Relaxed structures from a DFT study of gaseous ZnCpMe; name: (cyclopentadienyl)(methyl)zinc

They can include metastable forms and fragments. An ion may have rearranged or come apart. Learned potentials proposed many of the starting structures.

The neutral form of ZnCpMe (6 C, 8 H and 1 Zn atoms, singlet), relaxed in ωB97X-D3(BJ):
15
pbc="F F F"
Zn -0.334 -0.117 -0.592
C -0.443 0.073 1.671
C 0.475 -0.97 1.352
C 1.562 -0.394 0.631
C 1.315 1.004 0.505
C 0.077 1.292 1.148
H -1.372 -0.04 2.23
H 0.371 -2.02 1.625
H 2.435 -0.928 0.256
H 1.968 1.728 0.016
H -0.385 2.276 1.236
C -1.275 -0.429 -2.267
H -2.362 -0.307 -2.134
H -0.944 0.281 -3.04
H -1.088 -1.449 -2.637

The cation of ZnCpMe (6 C, 8 H and 1 Zn atoms, charge +1, doublet), relaxed in ωB97X-D3(BJ):
15
pbc="F F F"
Zn -0.801 0.38 -0.977
C -0.357 -0.054 1.694
C 0.734 -0.986 1.813
C 1.816 -0.479 1.125
C 1.437 0.787 0.553
C 0.038 1.025 0.821
H -1.322 -0.14 2.203
H 0.694 -1.929 2.36
H 2.798 -0.943 1.022
H 2.108 1.468 0.022
H -0.398 2.031 0.878
C -1.573 -0.205 -2.636
H -2.662 -0.321 -2.52
H -1.375 0.539 -3.422
H -1.139 -1.17 -2.937

The anion of ZnCpMe (6 C, 8 H and 1 Zn atoms, charge -1, doublet), relaxed in ωB97X-D3(BJ):
15
pbc="F F F"
Zn 0.659 -0.87 -1.313
C -0.59 0.081 1.474
C 0.379 -0.931 1.338
C 1.53 -0.358 0.702
C 1.239 1.028 0.467
C -0.062 1.283 0.939
H -1.6 -0.052 1.87
H 0.286 -1.969 1.668
H 2.514 -0.824 0.626
H 1.92 1.752 0.012
H -0.597 2.233 0.854
C -1.16 -0.408 -2.052
H -1.732 0.173 -1.308
H -1.065 0.188 -2.978
H -1.722 -1.327 -2.298
